Relaxed structures from a DFT study of the etch step (*Ge)2GeCl2 + HCl(g) → (*Ge)GeCl3 + *GeH (HCl breaking the Ge-Ge back bond; once the site has reacted with 1 Cl2) on Si0.5Ge0.5(100)-(2×1), with one Cl on each dimer atom

They can include metastable forms and reference structures, such as a clean host or a free molecule. Learned potentials proposed many of the starting structures, and made any amorphous part.

A slab (Cl11Ge28H17Si28), relaxed in r2SCAN+rVV10 with the first 32 atoms held:
84
Lattice="11.0667 0 0 0 11.0667 0 0 0 27.5" pbc="T T F"
H 3.596 0.844 6.008
H 9.13 0.837 6.005
H 4.705 1.918 6.013
H 10.255 1.961 6.027
H 0.814 3.578 6.035
H 6.37 3.603 6.013
H 1.926 4.693 6.019
H 7.489 4.716 6.039
H 9.122 6.337 6.039
H 3.593 6.367 6
H 4.722 7.495 6.027
H 10.248 7.492 6.04
H 0.82 9.111 6.042
H 6.348 9.117 6.04
H 1.931 10.231 6.012
H 7.464 10.232 6.009
Ge 2.767 0 6.954
Ge 8.3 0 6.954
Si 0 2.767 6.954
Ge 5.533 2.767 6.954
Ge 2.767 5.533 6.954
Si 8.3 5.533 6.954
Si 0 8.3 6.954
Si 5.533 8.3 6.954
Si 1.383 1.383 8.337
Ge 6.917 1.383 8.337
Si 4.15 4.15 8.337
Ge 9.683 4.15 8.337
Si 1.383 6.917 8.337
Si 6.917 6.917 8.337
Ge 4.15 9.683 8.337
Ge 9.683 9.683 8.337
Si 2.74 2.797 9.662
Si 0.029 5.528 9.688
Ge 5.538 5.541 9.721
Ge 2.742 8.292 9.734
Si 8.267 8.274 9.706
Si 5.551 11.054 9.702
Ge 11.065 0.045 9.76
Ge 8.335 2.734 9.773
Ge 4.141 1.388 11
Si 6.954 4.163 11.048
Si 1.361 4.142 11.058
Ge 9.656 6.859 11.061
Si 1.386 9.701 11.07
Ge 6.909 9.679 11.14
Si 9.698 1.392 11.22
Ge 4.162 6.947 11.2
Ge 5.544 2.837 12.377
Ge 11.003 8.373 12.405
Si 2.797 11.042 12.365
Si 0.067 2.774 12.497
Si 8.297 5.42 12.464
Ge 2.669 5.531 12.523
Ge 8.302 0.004 12.64
Si 5.551 8.33 12.616
Si 1.449 1.318 13.741
Ge 4.127 4.136 13.841
Si 7 6.853 13.8
Ge 1.253 6.972 13.898
Si 4.088 9.751 13.882
Ge 6.729 1.425 13.956
Ge 9.73 4.079 13.969
Si 9.737 9.677 13.993
Si 0.524 10.679 15.048
Ge 3.213 2.25 15.08
Si 5.543 5.563 15.091
Ge 8.816 7.74 15.118
Ge 2.178 8.9 15.088
Si 4.904 0.472 15.169
Si 10.567 6.003 15.181
Ge 8.44 2.42 15.443
Cl 8.569 0.236 16.102
Cl 4.485 6.896 16.213
Cl 6.469 4.401 16.507
Cl 0.503 0.324 16.971
Cl 5.268 0.006 17.124
Cl 2.739 2.985 17.052
Cl 0.11 5.709 17.106
Cl 8.157 8.083 17.15
Cl 2.311 8.69 17.269
Cl 9.034 3.042 17.438
H 2.672 6.608 18.564
Cl 2.929 5.755 19.492

A slab (Cl11Ge28H17Si28), relaxed in r2SCAN+rVV10 with the first 32 atoms held:
84
Lattice="11.0667 0 0 0 11.0667 0 0 0 27.5" pbc="T T F"
H 3.596 0.844 6.008
H 9.13 0.837 6.005
H 4.705 1.918 6.013
H 10.255 1.961 6.027
H 0.814 3.578 6.035
H 6.37 3.603 6.013
H 1.926 4.693 6.019
H 7.489 4.716 6.039
H 9.122 6.337 6.039
H 3.593 6.367 6
H 4.722 7.495 6.027
H 10.248 7.492 6.04
H 0.82 9.111 6.042
H 6.348 9.117 6.04
H 1.931 10.231 6.012
H 7.464 10.232 6.009
Ge 2.767 0 6.954
Ge 8.3 0 6.954
Si 0 2.767 6.954
Ge 5.533 2.767 6.954
Ge 2.767 5.533 6.954
Si 8.3 5.533 6.954
Si 0 8.3 6.954
Si 5.533 8.3 6.954
Si 1.383 1.383 8.337
Ge 6.917 1.383 8.337
Si 4.15 4.15 8.337
Ge 9.683 4.15 8.337
Si 1.383 6.917 8.337
Si 6.917 6.917 8.337
Ge 4.15 9.683 8.337
Ge 9.683 9.683 8.337
Si 5.525 0.013 9.696
Si 2.729 2.805 9.698
Si 0.056 5.507 9.711
Ge 5.531 5.524 9.723
Ge 2.754 8.28 9.729
Si 8.271 8.275 9.662
Ge 0.001 0.049 9.752
Ge 8.331 2.753 9.775
Ge 9.66 6.88 11.003
Si 1.406 9.708 11.043
Ge 6.886 9.656 11.049
Ge 4.134 1.406 11.052
Si 6.936 4.156 11.073
Si 9.723 1.426 11.202
Si 1.371 4.131 11.169
Ge 4.141 6.903 11.205
Ge 0.04 8.283 12.343
Si 2.723 0.017 12.389
Si 8.221 5.566 12.397
Ge 5.635 2.747 12.465
Si 5.49 8.378 12.529
Ge 8.366 10.977 12.468
Si 11.044 2.811 12.619
Ge 2.792 5.445 12.668
Si 6.958 7.032 13.749
Si 4.026 9.734 13.816
Si 9.829 9.657 13.789
Ge 6.869 1.149 13.888
Si 1.425 1.361 13.861
Ge 9.51 4.259 13.943
Ge 1.274 6.905 13.95
Ge 4.38 4.096 14.055
Ge 8.814 7.915 15.024
Si 0.477 10.626 15.041
Si 4.981 0.327 15.134
Ge 3.324 2.161 15.139
Ge 2.17 8.872 15.089
Si 10.461 6.089 15.19
Ge 8.073 2.699 15.317
Si 5.787 5.706 15.259
Cl 4.355 6.664 16.339
Cl 6.261 2.745 16.66
Cl 7.324 5.529 16.662
Cl 9.51 2.394 16.869
Cl 8.267 8.712 16.959
Cl 5.335 10.635 16.996
Cl 0.04 10.852 17.023
Cl 10.943 5.705 17.137
Cl 2.742 2.63 17.181
Cl 2.376 8.679 17.243
H 0.964 1.909 18.838
Cl 0.288 2.235 19.88

A slab (Cl11Ge28H17Si28), relaxed in r2SCAN+rVV10 with the first 32 atoms held:
84
Lattice="11.0667 0 0 0 11.0667 0 0 0 27.5" pbc="T T F"
H 3.596 0.844 6.008
H 9.13 0.837 6.005
H 4.705 1.918 6.013
H 10.255 1.961 6.027
H 0.814 3.578 6.035
H 6.37 3.603 6.013
H 1.926 4.693 6.019
H 7.489 4.716 6.039
H 9.122 6.337 6.039
H 3.593 6.367 6
H 4.722 7.495 6.027
H 10.248 7.492 6.04
H 0.82 9.111 6.042
H 6.348 9.117 6.04
H 1.931 10.231 6.012
H 7.464 10.232 6.009
Ge 2.767 0 6.954
Ge 8.3 0 6.954
Si 0 2.767 6.954
Ge 5.533 2.767 6.954
Ge 2.767 5.533 6.954
Si 8.3 5.533 6.954
Si 0 8.3 6.954
Si 5.533 8.3 6.954
Si 1.383 1.383 8.337
Ge 6.917 1.383 8.337
Si 4.15 4.15 8.337
Ge 9.683 4.15 8.337
Si 1.383 6.917 8.337
Si 6.917 6.917 8.337
Ge 4.15 9.683 8.337
Ge 9.683 9.683 8.337
Si 2.739 2.798 9.663
Si 0.027 5.529 9.69
Ge 5.537 5.542 9.72
Ge 2.742 8.292 9.734
Si 8.268 8.273 9.706
Si 5.551 11.054 9.701
Ge -0.001 0.045 9.76
Ge 8.336 2.734 9.772
Ge 4.138 1.385 10.998
Si 6.955 4.164 11.047
Si 1.362 4.143 11.06
Ge 9.653 6.859 11.064
Si 1.384 9.7 11.072
Ge 6.91 9.679 11.136
Si 9.7 1.392 11.219
Ge 4.162 6.947 11.2
Ge 5.547 2.831 12.371
Ge 11.002 8.37 12.409
Si 2.796 11.041 12.367
Si 0.065 2.777 12.499
Si 8.291 5.422 12.468
Ge 2.668 5.532 12.526
Ge 8.306 0 12.636
Si 5.55 8.334 12.612
Si 1.445 1.319 13.743
Ge 4.137 4.135 13.833
Si 6.993 6.863 13.802
Ge 6.733 1.419 13.948
Ge 1.255 6.975 13.905
Si 4.085 9.747 13.883
Ge 9.726 4.08 13.971
Si 9.738 9.677 13.998
Si 0.529 10.677 15.049
Ge 3.226 2.245 15.063
Si 5.543 5.564 15.091
Ge 8.816 7.739 15.121
Ge 2.182 8.898 15.104
Si 4.912 0.464 15.163
Si 10.568 6 15.185
Ge 8.44 2.411 15.438
Cl 8.565 0.216 16.091
Cl 4.446 6.824 16.253
Cl 6.533 4.408 16.476
Cl 0.499 0.319 16.979
Cl 5.27 0.012 17.121
Cl 2.787 2.98 17.059
Cl 0.096 5.699 17.113
Cl 8.151 8.076 17.152
Cl 2.319 8.674 17.262
Cl 9.038 3.004 17.442
H 0.782 2.857 18.699
Cl 0.51 3.194 19.907

A slab (Cl11Ge28H17Si28), relaxed in r2SCAN+rVV10 with the first 32 atoms held:
84
Lattice="11.0667 0 0 0 11.0667 0 0 0 27.5" pbc="T T F"
H 3.596 0.844 6.008
H 9.13 0.837 6.006
H 4.704 1.918 6.013
H 10.255 1.961 6.027
H 0.814 3.578 6.035
H 6.37 3.603 6.013
H 1.926 4.693 6.019
H 7.489 4.716 6.039
H 9.122 6.337 6.039
H 3.593 6.368 6
H 4.722 7.494 6.027
H 10.248 7.492 6.04
H 0.82 9.111 6.042
H 6.348 9.117 6.04
H 1.931 10.231 6.012
H 7.464 10.232 6.009
Ge 2.767 0 6.954
Ge 8.3 0 6.954
Si 0 2.767 6.954
Ge 5.533 2.767 6.954
Ge 2.767 5.533 6.954
Si 8.3 5.533 6.954
Si 0 8.3 6.954
Si 5.533 8.3 6.954
Si 1.383 1.383 8.337
Ge 6.917 1.383 8.337
Si 4.15 4.15 8.337
Ge 9.683 4.15 8.337
Si 1.383 6.917 8.337
Si 6.917 6.917 8.337
Ge 4.15 9.683 8.337
Ge 9.683 9.683 8.337
Si 5.545 0.006 9.711
Si 2.77 2.785 9.676
Si 0.047 5.522 9.688
Ge 5.537 5.516 9.719
Ge 2.739 8.285 9.736
Si 8.253 8.315 9.677
Ge 11.045 0.044 9.752
Ge 8.331 2.726 9.785
Ge 9.66 6.92 10.973
Ge 4.173 1.397 11.071
Si 1.396 4.121 11.062
Si 6.943 4.143 11.072
Si 1.368 9.708 11.051
Ge 6.911 9.715 11.139
Si 9.692 1.376 11.24
Ge 4.166 6.922 11.186
Si 8.281 5.547 12.328
Ge 11.01 8.352 12.384
Si 2.739 11.052 12.361
Si 0.073 2.766 12.474
Ge 5.623 2.795 12.526
Ge 2.731 5.475 12.549
Si 5.527 8.359 12.553
Ge 8.321 11.038 12.713
Ge 9.674 4.181 13.719
Si 6.977 6.927 13.722
Si 1.406 1.307 13.791
Ge 1.239 6.901 13.846
Si 4 9.684 13.802
Ge 4.186 4.108 13.962
Si 9.744 9.601 14.016
Ge 6.769 1.29 14.147
H 8.67 3.201 14.321
Ge 3.205 2.19 15.128
Si 5.675 5.587 15.094
Si 10.543 5.921 15.091
Ge 8.822 7.652 15.109
Ge 2.142 8.793 15.064
Si 0.511 10.609 15.074
Si 4.797 0.314 15.16
Cl 7.128 4.656 16.204
Ge 7.761 1.702 16.414
Cl 4.633 6.746 16.398
Cl 8.201 10.686 16.765
Cl 9.607 2.697 16.888
Cl 0.414 0.039 17.049
Cl 0.093 5.53 16.996
Cl 4.834 10.584 17.044
Cl 2.679 2.786 17.135
Cl 8.287 7.696 17.209
Cl 2.197 8.384 17.196
Cl 6.459 2.175 18.061
